Relaxed structures from a DFT study of an O vacancy in amorphous In-Ga oxide (In:Ga = 1:2)

They can include metastable forms and reference structures, such as a clean host or a free molecule. Learned potentials proposed many of the starting structures, and made any amorphous part.

A periodic cell (Ga48In24O107, charge +2), relaxed in HSE06:
179
Lattice="13.0232 0 0 0 13.0232 0 0 0 13.0232" pbc="T T T"
O 1.599 4.712 -0.001
O 0.437 7.197 0.218
Ga 11.319 10.608 0.45
Ga 9.249 8.12 0.534
O 9.324 3.399 0.587
O 8.463 6.336 0.606
O 9.609 9.959 0.552
O 0.507 2.278 0.654
O 2.997 1.215 0.775
O 11.992 4.421 0.754
Ga 2.792 12.393 0.815
Ga 7.481 3.452 0.934
O 8.992 12.498 1.001
In 3.516 4.816 1.156
In 2.22 8.255 1.23
O 11.122 1.317 1.278
O 6.766 1.783 1.292
Ga 0.411 5.67 1.278
O 6.889 9.531 1.5
In 5.127 10.696 1.51
O 0.961 12.74 1.516
In 5.826 7.646 1.69
Ga 8.169 10.918 1.707
O 4.146 8.847 1.923
Ga 11.984 2.923 1.988
O 5.141 5.686 2.032
Ga 1.719 1.764 2.115
O 2.127 6.256 2.102
O 6.632 12.157 2.062
O 11.494 11.054 2.202
O 3.551 11.738 2.367
O 9.422 8.226 2.476
O 1.466 9.698 2.482
O 2.711 3.53 2.655
O 7.632 4.125 2.667
In 10.146 12.954 2.673
Ga 6.821 0.782 2.931
O 0.251 2.313 3.148
O 12.849 5.293 3.052
In 0.318 11.489 3.077
O 9.879 5.488 3.303
Ga 6.178 5.062 3.424
O 6.899 6.933 3.411
O 8.564 1.083 3.548
O 10.798 2.925 3.476
Ga 8.73 6.905 3.477
O 8.972 11.094 3.47
O 2.702 1.106 3.567
Ga 9.187 3.73 3.626
In 10.585 9.567 3.579
Ga 3.881 2.476 3.842
Ga 2.69 10.023 3.842
In 1.72 5.069 3.945
O 5.266 0.951 3.97
Ga 11.489 6.068 4.008
O 5.197 3.689 4.098
O 11.798 7.857 4.067
Ga 3.682 12.599 4.071
O 11.582 12.953 4.268
O 4.352 10.676 4.427
O 1.87 11.686 4.464
O 12.368 10.308 4.62
In 12.232 1.976 4.894
O 3.329 5.493 5.126
O 1.973 8.904 5.122
Ga 0.136 8.564 5.193
O 8.527 3.29 5.303
O 8.751 7.058 5.365
O 6.431 5.352 5.463
O 0.841 6.659 5.508
In 8.952 1.221 5.639
O 0.594 3.955 5.577
In 6.67 7.415 5.646
O 4.694 8.049 5.556
O 10.003 9.897 5.642
In 8.198 11.184 5.59
Ga 11.423 11.645 5.676
O 3.503 2.789 5.761
O 11.156 5.593 5.848
O 7.213 0.094 5.869
Ga 4.679 4.404 5.885
O 6.85 9.593 5.878
Ga 4.977 9.827 5.864
O 3.74 12.875 5.976
O 0.778 1.371 6.129
In 2.891 7.24 6.128
In 5.377 1.157 6.248
O 10.755 2.02 6.399
In 1.731 12.607 6.397
Ga 1.805 2.818 6.467
Ga 7.416 4.108 6.482
Ga 12.893 5.412 6.46
O 9.807 12.383 6.453
O 5.912 3.15 6.836
Ga 9.628 6.214 6.754
O 12.864 11.727 6.821
O 12.409 8.526 6.973
Ga 10.64 9.039 7.127
O 4.444 5.58 7.54
O 8.594 4.952 7.702
O 4.905 9.975 7.745
O 6.688 7.549 7.793
O 7.684 11.068 7.826
O 9.826 7.594 7.966
O 2.365 8.218 7.95
Ga 6.734 9.43 8.053
Ga 11.042 1.895 8.185
O 2.024 3.377 8.178
O 0.039 5.741 8.217
O 5.48 0.629 8.254
O 10.514 10.431 8.286
Ga 9.555 12.069 8.515
O 1.347 0.006 8.587
In 0.438 7.769 8.593
Ga 12.734 12.163 8.588
Ga 6.655 12.313 8.691
O 11.188 0.137 8.761
Ga 5.518 6.546 8.816
O 12.286 3.078 8.868
Ga 3.601 9.224 8.88
O 8.213 0.31 8.981
In 3.727 4.269 9.03
Ga 0.732 4.283 9.26
O 9.764 2.636 9.378
Ga 8.592 4.598 9.63
O 12.816 10.65 9.672
O 4.589 7.895 9.763
O 7.412 9.303 9.763
O 7.33 3.331 9.943
O 2.192 5.31 9.92
Ga 5.023 0.848 10.03
In 8.964 7.915 9.973
O 5.295 5.264 10.113
Ga 11.059 10.268 10.074
O 2.966 10.368 10.14
Ga 1.683 0.729 10.215
Ga 8.172 1.693 10.218
O 4.468 2.7 10.187
O 5.575 11.934 10.161
O 7.846 6.21 10.313
Ga 11.241 3.522 10.372
O 9.687 11.411 10.414
O 0.475 7.83 10.622
O 10.854 8.536 10.557
O 3.408 0.351 10.855
O 12.798 4.622 10.921
O 10.01 4.809 10.872
O 1.5 2.435 10.985
Ga 5.827 3.745 11.135
O 6.41 1.344 11.238
In 1.139 10.638 11.285
O 0.693 12.717 11.347
Ga 4.2 11.274 11.362
Ga 7.094 9.833 11.525
In 1.623 6.311 11.562
Ga 4.599 8.006 11.619
O 8.997 1.005 11.787
O 11.609 2.353 11.801
O 5.263 9.71 11.886
Ga 12.154 8.01 11.961
O 8.129 8.328 12.005
In 3.301 2.223 12.05
Ga 7.318 6.277 12.147
Ga 9.353 12.161 12.097
Ga 0.338 3.427 12.242
O 7.603 11.438 12.22
O 3.001 7.625 12.39
O 7.002 4.393 12.455
O 12.604 9.743 12.499
O 11.21 12.141 12.486
O 4.424 3.791 12.622
O 5.749 7.048 12.663
O 2.632 10.956 12.667
Ga 10.123 1.948 12.858
O 10.81 7.232 12.944
In 6.622 0.156 12.959
In 12.725 0.46 12.971
In 10.184 5.24 12.984
O 4.795 12.16 12.971

A periodic cell (Ga48In24O107, charge +2), relaxed in r2SCAN:
179
Lattice="13.0232 0 0 0 13.0232 0 0 0 13.0232" pbc="T T T"
In 10.178 5.229 0.003
O 2.377 10.541 0.003
O 0.439 7.229 0.185
Ga 9.237 8.117 0.55
O 9.57 9.97 0.544
Ga 11.281 10.63 0.469
O 0.538 2.273 0.649
O 9.323 3.377 0.613
O 8.44 6.332 0.638
O 12.021 4.423 0.728
O 2.993 1.087 0.76
Ga 2.691 12.244 0.796
Ga 7.468 3.447 0.933
O 8.989 12.516 0.998
In 3.505 4.866 1.123
In 2.188 8.501 1.105
O 11.142 1.325 1.284
O 6.724 1.785 1.276
Ga 0.44 5.715 1.271
O 6.884 9.521 1.488
In 5.09 10.652 1.508
O 0.929 12.746 1.567
In 5.815 7.623 1.689
Ga 8.154 10.923 1.678
O 4.13 8.822 1.942
Ga 12.019 2.944 1.987
O 5.164 5.649 2.023
O 6.583 12.17 1.983
Ga 1.727 1.702 2.102
O 2.123 6.294 2.083
O 11.46 11.062 2.226
O 3.522 11.712 2.368
O 9.408 8.223 2.478
O 2.743 3.515 2.614
O 1.359 9.635 2.643
O 7.637 4.118 2.667
In 10.156 12.967 2.678
Ga 6.813 0.784 2.902
O 12.841 5.276 3.032
O 0.293 2.348 3.146
In 0.285 11.496 3.13
O 9.904 5.476 3.235
Ga 6.178 5.044 3.434
O 6.89 6.932 3.412
O 10.809 2.913 3.473
Ga 8.725 6.87 3.452
O 8.938 11.117 3.457
O 2.702 1.095 3.586
O 8.543 1.069 3.559
Ga 9.198 3.726 3.614
In 10.538 9.561 3.626
Ga 3.881 2.479 3.802
In 1.735 5.088 3.901
Ga 2.653 9.99 3.917
O 5.274 0.918 3.957
Ga 11.495 6.075 3.986
O 5.234 3.638 4.111
O 11.817 7.866 4.058
Ga 3.673 12.573 4.065
O 11.668 13.008 4.24
O 4.341 10.651 4.425
O 1.86 11.684 4.503
O 12.267 10.334 4.7
In 12.265 2.047 4.902
O 3.337 5.471 5.115
Ga 0.137 8.556 5.208
O 8.53 3.291 5.297
O 8.73 6.938 5.342
O 1.964 8.938 5.264
O 6.409 5.349 5.461
O 0.855 6.647 5.496
O 0.587 3.94 5.57
In 6.671 7.421 5.632
O 4.671 8.038 5.576
O 9.768 9.651 5.621
In 8.208 11.143 5.569
In 8.945 1.213 5.661
Ga 11.523 11.783 5.688
O 3.521 2.763 5.758
O 11.163 5.561 5.818
Ga 4.683 4.403 5.884
O 6.806 9.596 5.91
Ga 4.934 9.821 5.892
O 7.214 0.08 5.978
O 3.78 12.841 5.981
In 5.359 1.211 6.198
O 0.781 1.361 6.157
In 2.895 7.196 6.196
O 10.762 1.994 6.408
O 9.858 12.326 6.389
In 1.78 12.613 6.441
Ga 1.816 2.813 6.458
Ga 7.42 4.118 6.479
Ga 12.897 5.411 6.454
Ga 9.642 6.176 6.742
O 5.906 3.183 6.874
O 12.923 11.727 6.859
O 12.379 8.51 6.962
Ga 10.601 9.019 7.096
O 4.419 5.623 7.529
O 8.605 4.927 7.707
O 6.717 7.539 7.786
O 4.904 9.99 7.777
O 7.763 11.061 7.815
O 9.848 7.543 7.962
O 2.345 8.224 8.005
Ga 6.754 9.432 8.038
O 5.484 0.688 8.208
Ga 11.045 1.882 8.198
O 2.026 3.386 8.164
O 0.015 5.753 8.218
O 10.56 10.412 8.277
Ga 9.557 12.013 8.532
Ga 6.702 12.385 8.518
O 1.355 0 8.64
In 0.389 7.8 8.614
Ga 12.743 12.156 8.62
O 11.182 0.115 8.775
Ga 5.552 6.537 8.812
O 8.262 0.337 8.93
O 12.292 3.074 8.866
Ga 3.606 9.209 8.9
In 3.732 4.27 9.019
Ga 0.73 4.292 9.242
O 9.77 2.649 9.384
Ga 8.596 4.568 9.629
O 7.459 9.283 9.733
O 12.835 10.662 9.72
O 4.611 7.882 9.75
O 7.315 3.306 9.929
O 2.187 5.327 9.892
In 8.987 7.857 9.935
Ga 5.066 0.883 9.983
O 5.292 5.258 10.11
Ga 11.078 10.229 10.092
O 5.708 11.952 10.056
Ga 8.19 1.687 10.211
O 4.463 2.697 10.187
O 3.024 10.377 10.207
Ga 1.731 0.666 10.274
O 7.818 6.181 10.291
Ga 11.251 3.532 10.381
O 9.673 11.352 10.427
O 10.904 8.463 10.496
O 0.54 7.942 10.649
O 3.491 0.295 10.814
O 12.81 4.624 10.913
O 10.005 4.811 10.891
O 1.52 2.386 11.004
Ga 5.823 3.741 11.141
Ga 4.386 11.277 11.181
O 6.406 1.335 11.252
In 1.164 10.503 11.344
In 1.641 6.33 11.545
Ga 7.16 9.813 11.493
O 0.907 12.623 11.524
Ga 4.63 7.988 11.602
O 9.016 1.004 11.765
O 11.627 2.334 11.794
O 5.322 9.693 11.815
Ga 12.137 7.99 11.966
O 8.165 8.298 11.983
In 3.331 2.171 12.084
Ga 7.336 6.268 12.141
Ga 9.337 12.167 12.096
Ga 0.362 3.429 12.241
O 7.581 11.435 12.223
O 7.029 4.381 12.438
O 3.046 7.596 12.388
O 12.5 9.735 12.486
O 11.206 12.156 12.469
O 4.448 3.768 12.628
O 5.761 7.026 12.657
Ga 10.133 1.94 12.86
O 4.651 12.041 12.889
In 6.529 0.123 12.957
In 12.731 0.455 12.974
O 1.61 4.724 12.998
O 10.795 7.225 12.963

A periodic cell (Ga48In24O107, charge +2), relaxed in HSE06:
179
Lattice="13.0232 0 0 0 13.0232 0 0 0 13.0232" pbc="T T T"
O 2.359 10.564 0.007
O 0.459 7.251 0.195
Ga 9.264 8.099 0.546
Ga 11.285 10.623 0.47
O 0.529 2.275 0.649
O 9.328 3.38 0.586
O 8.477 6.316 0.614
O 9.582 9.951 0.551
O 2.97 1.082 0.749
O 12.021 4.432 0.745
Ga 2.687 12.245 0.821
Ga 7.484 3.435 0.93
O 8.998 12.485 1.002
In 3.503 4.853 1.134
In 2.204 8.514 1.101
O 11.134 1.325 1.289
O 6.747 1.768 1.262
Ga 0.445 5.73 1.272
O 6.879 9.525 1.495
In 5.098 10.659 1.51
O 0.92 12.741 1.573
In 5.815 7.625 1.682
Ga 8.163 10.904 1.687
O 4.149 8.828 1.893
Ga 12.011 2.942 1.98
O 5.159 5.658 2.011
O 6.59 12.167 1.973
Ga 1.724 1.715 2.101
O 2.135 6.284 2.082
O 11.465 11.039 2.229
O 3.549 11.725 2.375
O 9.414 8.216 2.482
O 2.731 3.521 2.619
O 1.388 9.652 2.641
O 7.638 4.106 2.666
In 10.154 12.951 2.669
Ga 6.818 0.776 2.892
O 12.85 5.323 3.038
O 0.283 2.351 3.139
In 0.276 11.487 3.124
O 9.891 5.492 3.272
Ga 6.178 5.047 3.416
O 6.883 6.929 3.406
O 8.549 1.041 3.55
O 10.811 2.935 3.469
Ga 8.716 6.887 3.472
O 8.938 11.103 3.463
O 2.713 1.103 3.567
Ga 9.203 3.744 3.624
In 10.527 9.563 3.637
Ga 3.87 2.49 3.816
In 1.736 5.102 3.897
O 5.286 0.929 3.96
Ga 11.491 6.091 3.992
Ga 2.621 10.019 3.958
O 5.205 3.67 4.096
O 11.8 7.88 4.078
Ga 3.674 12.588 4.063
O 11.656 13.014 4.228
O 4.307 10.652 4.458
O 1.84 11.713 4.498
O 12.253 10.345 4.707
In 12.26 2.046 4.886
O 3.307 5.481 5.141
Ga 0.108 8.565 5.235
O 8.532 3.275 5.292
O 1.93 8.955 5.283
O 8.702 6.94 5.357
O 6.404 5.345 5.457
O 0.838 6.668 5.51
In 8.951 1.197 5.636
O 0.583 3.961 5.561
In 6.651 7.411 5.642
O 4.659 8.032 5.585
O 9.757 9.634 5.628
In 8.211 11.128 5.583
O 3.505 2.783 5.75
Ga 11.527 11.802 5.684
O 11.155 5.584 5.827
Ga 4.674 4.404 5.881
O 6.798 9.587 5.908
Ga 4.935 9.81 5.899
O 7.231 0.069 5.958
O 3.766 12.874 5.97
O 0.781 1.391 6.143
In 5.384 1.189 6.194
In 2.868 7.218 6.178
O 10.76 1.974 6.39
Ga 12.887 5.418 6.446
O 9.858 12.315 6.379
In 1.774 12.654 6.43
Ga 1.809 2.845 6.456
Ga 7.418 4.108 6.462
Ga 9.625 6.18 6.749
O 5.914 3.158 6.828
O 12.933 11.758 6.848
O 12.369 8.517 6.99
Ga 10.588 9.021 7.109
O 4.427 5.576 7.543
O 8.596 4.915 7.702
O 6.688 7.536 7.787
O 4.895 9.972 7.781
O 7.746 11.049 7.814
O 9.831 7.545 7.967
O 2.345 8.21 8.007
Ga 6.745 9.423 8.049
O 5.504 0.68 8.204
Ga 11.04 1.884 8.181
O 2.021 3.397 8.167
O 0.02 5.745 8.208
O 10.563 10.419 8.279
Ga 9.575 12.019 8.543
Ga 6.711 12.374 8.536
O 1.357 0.014 8.637
In 0.397 7.774 8.607
Ga 12.753 12.162 8.612
O 11.192 0.119 8.751
Ga 5.522 6.53 8.803
O 8.267 0.318 8.944
O 12.286 3.066 8.857
Ga 3.596 9.204 8.909
In 3.718 4.268 9.045
Ga 0.722 4.294 9.242
O 9.769 2.633 9.377
Ga 8.604 4.555 9.63
O 7.473 9.274 9.735
O 12.844 10.678 9.722
O 4.595 7.873 9.753
O 2.179 5.321 9.909
In 8.992 7.853 9.946
Ga 5.069 0.879 9.976
O 7.328 3.3 9.96
O 5.686 11.946 10.043
O 5.293 5.262 10.114
Ga 11.092 10.227 10.086
Ga 8.189 1.673 10.22
O 4.482 2.7 10.189
O 3.021 10.371 10.221
Ga 1.734 0.681 10.269
O 7.855 6.17 10.309
Ga 11.258 3.502 10.379
O 9.71 11.367 10.431
O 10.895 8.473 10.498
O 0.514 7.885 10.632
O 3.491 0.313 10.808
O 12.807 4.596 10.909
O 10.018 4.781 10.884
O 1.542 2.39 11.016
Ga 5.82 3.756 11.144
O 6.415 1.298 11.242
Ga 4.397 11.261 11.184
In 1.16 10.555 11.351
Ga 7.176 9.801 11.498
O 0.888 12.652 11.51
In 1.655 6.339 11.555
Ga 4.639 7.984 11.603
O 9.024 0.997 11.771
O 11.632 2.322 11.8
O 5.338 9.684 11.793
Ga 12.148 7.994 11.956
O 8.18 8.295 11.988
In 3.346 2.155 12.083
Ga 7.348 6.258 12.145
Ga 9.349 12.165 12.099
Ga 0.381 3.429 12.239
O 7.595 11.433 12.204
O 3.049 7.611 12.379
O 7.005 4.382 12.458
O 12.497 9.745 12.458
O 11.213 12.162 12.5
O 4.423 3.763 12.63
O 5.785 7.04 12.654
In 6.537 0.104 12.949
Ga 10.14 1.935 12.858
O 10.818 7.213 12.948
O 4.663 12.029 12.885
In 12.734 0.461 12.983
O 1.603 4.74 12.998
In 10.2 5.22 12.995

A periodic cell (Ga48In24O107, charge +2), relaxed in r2SCAN:
179
Lattice="13.0232 0 0 0 13.0232 0 0 0 13.0232" pbc="T T T"
In 10.154 5.263 0.014
O 0.391 7.152 0.206
Ga 9.194 8.165 0.519
O 9.619 9.982 0.55
Ga 11.342 10.609 0.462
O 9.319 3.399 0.615
O 0.532 2.268 0.655
O 11.992 4.403 0.741
O 8.434 6.379 0.668
O 3.032 1.194 0.799
Ga 2.781 12.367 0.799
Ga 7.468 3.48 0.938
O 9.032 12.533 1.006
In 3.509 4.829 1.177
In 2.142 8.263 1.193
O 11.143 1.315 1.275
O 6.741 1.808 1.268
Ga 0.405 5.635 1.29
In 5.134 10.666 1.402
O 0.976 12.752 1.528
O 6.878 9.505 1.611
Ga 8.159 10.935 1.666
In 5.773 7.656 1.778
Ga 12 2.923 2.005
O 6.629 12.174 2.011
Ga 1.724 1.722 2.13
O 5.093 5.693 2.129
O 2.095 6.252 2.112
O 4.045 8.868 2.07
O 11.509 11.089 2.206
O 3.556 11.684 2.333
O 1.411 9.698 2.443
O 9.429 8.237 2.471
O 2.73 3.503 2.671
O 7.626 4.125 2.677
In 10.168 12.959 2.695
Ga 6.821 0.786 2.916
O 12.839 5.219 3.06
In 0.355 11.484 3.102
O 0.266 2.296 3.161
O 9.897 5.464 3.248
O 6.914 6.906 3.436
Ga 8.748 6.886 3.442
O 8.564 1.128 3.526
O 10.804 2.898 3.489
Ga 6.178 5.036 3.468
O 8.976 11.11 3.457
O 2.702 1.063 3.591
Ga 9.187 3.705 3.612
In 10.606 9.561 3.567
Ga 2.825 9.931 3.669
Ga 3.897 2.432 3.85
O 5.265 0.915 3.953
In 1.727 5.042 3.962
Ga 11.491 6.049 3.999
O 11.837 7.836 4.033
O 5.232 3.627 4.136
Ga 3.706 12.544 4.064
O 11.607 12.946 4.294
O 4.435 10.682 4.38
O 1.939 11.614 4.455
O 12.399 10.289 4.615
In 12.249 1.975 4.922
O 2.044 8.853 5.003
Ga 0.195 8.554 5.143
O 3.35 5.442 5.154
O 8.538 3.305 5.309
O 8.792 7.034 5.347
O 6.436 5.317 5.49
O 0.868 6.632 5.501
O 4.732 8.042 5.492
In 8.961 1.236 5.638
O 0.597 3.918 5.603
In 6.705 7.393 5.635
O 10.041 9.91 5.645
In 8.208 11.192 5.559
Ga 11.429 11.613 5.681
O 7.218 0.101 5.84
O 3.531 2.74 5.799
O 11.161 5.564 5.835
Ga 5 9.824 5.831
Ga 4.701 4.362 5.91
O 6.89 9.58 5.887
O 3.771 12.827 5.986
O 0.796 1.328 6.147
In 2.936 7.236 6.107
In 5.388 1.109 6.272
O 10.758 2.047 6.421
O 9.818 12.398 6.443
In 1.75 12.544 6.376
Ga 1.821 2.777 6.489
Ga 7.43 4.087 6.517
Ga 12.897 5.402 6.458
Ga 9.646 6.203 6.761
O 12.869 11.695 6.831
O 5.934 3.104 6.907
O 12.457 8.524 6.94
Ga 10.684 9.03 7.13
O 4.508 5.616 7.549
O 8.598 4.949 7.73
O 4.938 9.97 7.705
O 6.732 7.541 7.77
O 7.732 11.095 7.811
O 2.41 8.234 7.936
O 9.871 7.581 7.975
Ga 6.788 9.437 7.989
Ga 11.021 1.897 8.208
O 2.028 3.37 8.196
O 0.001 5.743 8.22
O 5.41 0.442 8.303
O 10.534 10.439 8.279
Ga 9.526 12.063 8.463
O 1.352 0.001 8.59
In 0.475 7.772 8.584
Ga 12.726 12.177 8.586
O 11.169 0.138 8.779
Ga 6.681 12.237 8.826
O 8.201 0.337 8.943
O 12.27 3.081 8.89
Ga 5.589 6.594 8.854
Ga 3.65 9.248 8.867
In 3.707 4.355 9.013
Ga 0.712 4.286 9.249
O 9.735 2.656 9.399
Ga 8.566 4.604 9.663
O 7.459 9.262 9.694
O 12.793 10.688 9.707
O 4.659 7.964 9.798
Ga 4.997 1.063 9.943
O 2.151 5.38 9.868
O 7.284 3.344 10.012
In 8.982 7.901 10.006
Ga 11.024 10.316 10.086
O 2.982 10.397 10.118
Ga 1.723 0.703 10.215
Ga 8.163 1.69 10.215
O 4.466 2.81 10.215
O 5.222 5.365 10.177
O 5.823 11.396 10.226
O 7.781 6.221 10.304
Ga 11.222 3.548 10.393
O 9.599 11.415 10.4
O 0.488 7.894 10.628
O 10.859 8.578 10.581
O 3.503 0.336 10.779
O 12.807 4.629 10.932
O 9.995 4.845 10.893
O 1.525 2.42 10.981
O 6.436 1.142 11.096
Ga 5.801 3.909 11.191
Ga 6.949 10.006 11.318
In 1.147 10.584 11.289
Ga 4.207 11.256 11.355
O 0.805 12.701 11.413
In 1.579 6.302 11.56
Ga 4.592 7.994 11.663
O 8.968 1.007 11.805
O 11.602 2.345 11.798
Ga 12.133 8.021 11.966
O 8.036 8.347 11.997
In 3.301 2.223 12.089
O 5.217 9.688 12.078
Ga 9.349 12.146 12.115
Ga 0.336 3.411 12.245
Ga 7.31 6.405 12.181
O 2.967 7.622 12.389
O 7.615 11.38 12.356
O 11.231 12.103 12.418
O 7.026 4.471 12.482
O 12.649 9.715 12.571
O 4.461 3.784 12.66
O 5.669 6.994 12.749
O 2.647 10.894 12.685
Ga 10.113 1.945 12.874
O 10.762 7.257 12.928
O 4.776 12.204 12.92
In 6.636 0.165 12.953
In 12.723 0.448 12.969
O 1.619 4.687 13.018

A periodic cell (Ga48In24O107, charge +2), relaxed in HSE06:
179
Lattice="13.0232 0 0 0 13.0232 0 0 0 13.0232" pbc="T T T"
O 1.61 4.698 0.003
O 0.411 7.169 0.219
Ga 9.219 8.149 0.51
Ga 11.34 10.605 0.459
O 9.326 3.401 0.589
O 8.469 6.364 0.641
O 9.628 9.965 0.554
O 0.522 2.269 0.657
O 3.011 1.193 0.787
O 11.989 4.412 0.761
Ga 2.781 12.37 0.816
Ga 7.485 3.467 0.934
O 9.036 12.503 1.011
In 3.51 4.816 1.183
In 2.188 8.242 1.223
O 11.136 1.312 1.279
O 6.765 1.789 1.254
Ga 0.405 5.648 1.29
In 5.136 10.664 1.419
O 0.969 12.74 1.527
O 6.879 9.508 1.606
Ga 8.164 10.918 1.675
In 5.79 7.649 1.75
Ga 11.988 2.918 1.997
O 4.091 8.853 2.009
O 6.634 12.166 2.01
Ga 1.722 1.742 2.128
O 5.105 5.689 2.099
O 2.11 6.244 2.112
O 11.51 11.062 2.207
O 3.573 11.698 2.344
O 1.449 9.7 2.45
O 9.435 8.229 2.473
O 2.718 3.512 2.673
O 7.629 4.111 2.676
In 10.16 12.944 2.688
Ga 6.824 0.777 2.905
O 12.849 5.271 3.068
In 0.342 11.472 3.086
O 0.255 2.303 3.155
O 9.885 5.48 3.291
Ga 6.179 5.037 3.447
O 6.907 6.903 3.429
O 8.564 1.091 3.528
O 10.8 2.914 3.483
Ga 8.739 6.902 3.462
O 8.976 11.096 3.465
O 2.713 1.077 3.57
Ga 9.191 3.725 3.628
In 10.592 9.564 3.575
Ga 2.767 9.986 3.743
Ga 3.889 2.446 3.864
O 5.276 0.926 3.957
In 1.724 5.053 3.961
Ga 11.488 6.066 4.01
O 5.205 3.658 4.123
O 11.813 7.853 4.062
Ga 3.711 12.569 4.059
O 11.588 12.95 4.281
O 4.391 10.683 4.414
O 1.911 11.653 4.449
O 12.384 10.301 4.617
In 12.239 1.97 4.904
O 2.005 8.885 5.045
O 3.327 5.467 5.163
Ga 0.162 8.565 5.174
O 8.533 3.286 5.307
O 8.761 7.037 5.362
O 6.429 5.316 5.487
O 0.851 6.657 5.512
O 4.716 8.038 5.509
In 8.963 1.22 5.619
O 0.595 3.947 5.595
In 6.682 7.386 5.638
O 10.033 9.901 5.649
In 8.212 11.178 5.575
Ga 11.43 11.628 5.678
O 7.229 0.087 5.84
O 3.506 2.773 5.784
O 11.153 5.589 5.848
Ga 4.999 9.814 5.839
Ga 4.687 4.372 5.903
O 6.878 9.577 5.884
O 3.756 12.867 5.973
O 0.79 1.361 6.133
In 2.907 7.257 6.096
In 5.411 1.091 6.271
O 10.755 2.027 6.403
O 9.816 12.388 6.439
In 1.743 12.589 6.368
Ga 1.808 2.811 6.486
Ga 7.421 4.078 6.503
Ga 12.89 5.415 6.455
Ga 9.626 6.208 6.769
O 12.877 11.725 6.818
O 5.931 3.084 6.867
O 12.444 8.534 6.97
Ga 10.668 9.033 7.139
O 4.498 5.572 7.558
O 8.588 4.938 7.723
O 4.925 9.958 7.71
O 6.697 7.54 7.768
O 7.723 11.079 7.815
O 2.405 8.22 7.942
O 9.85 7.587 7.975
Ga 6.772 9.43 8.001
Ga 11.022 1.901 8.19
O 2.022 3.383 8.198
O 0.018 5.745 8.215
O 5.429 0.439 8.302
O 10.544 10.447 8.278
Ga 9.543 12.067 8.471
O 1.353 0.015 8.587
In 0.477 7.761 8.585
Ga 12.735 12.182 8.578
O 11.18 0.143 8.755
Ga 5.547 6.588 8.833
Ga 6.689 12.227 8.835
O 12.267 3.081 8.878
Ga 3.636 9.245 8.875
O 8.209 0.317 8.956
In 3.697 4.345 9.037
Ga 0.708 4.293 9.251
O 9.74 2.64 9.39
Ga 8.578 4.59 9.663
O 7.458 9.252 9.698
O 12.804 10.703 9.706
O 4.633 7.948 9.795
Ga 5.009 1.057 9.941
O 2.151 5.362 9.898
O 7.303 3.334 10.033
In 8.984 7.906 10.016
Ga 11.043 10.31 10.078
O 2.977 10.391 10.127
Ga 1.728 0.711 10.214
Ga 8.171 1.677 10.22
O 4.487 2.807 10.213
O 5.239 5.359 10.163
O 5.818 11.392 10.224
O 7.832 6.209 10.322
Ga 11.233 3.518 10.391
O 9.639 11.423 10.404
O 0.473 7.846 10.618
O 10.859 8.579 10.57
O 3.507 0.352 10.775
O 12.808 4.602 10.93
O 10.01 4.809 10.889
O 1.546 2.416 10.996
O 6.444 1.121 11.095
Ga 5.806 3.912 11.191
Ga 6.955 9.997 11.323
In 1.146 10.627 11.293
Ga 4.215 11.239 11.364
O 0.79 12.723 11.404
In 1.592 6.308 11.574
Ga 4.596 7.984 11.661
O 8.98 1 11.807
O 11.612 2.334 11.804
Ga 12.146 8.023 11.958
O 8.053 8.346 11.997
In 3.32 2.206 12.084
O 5.223 9.676 12.058
Ga 9.359 12.146 12.114
Ga 0.358 3.407 12.243
Ga 7.33 6.391 12.175
O 7.628 11.384 12.332
O 2.978 7.614 12.398
O 11.235 12.117 12.45
O 7.011 4.464 12.495
O 12.639 9.73 12.535
O 4.439 3.784 12.652
O 5.699 7.001 12.73
O 2.645 10.93 12.673
In 6.637 0.144 12.947
Ga 10.122 1.941 12.87
O 10.782 7.245 12.91
O 4.791 12.185 12.927
In 12.728 0.452 12.976
In 10.175 5.253 13.006
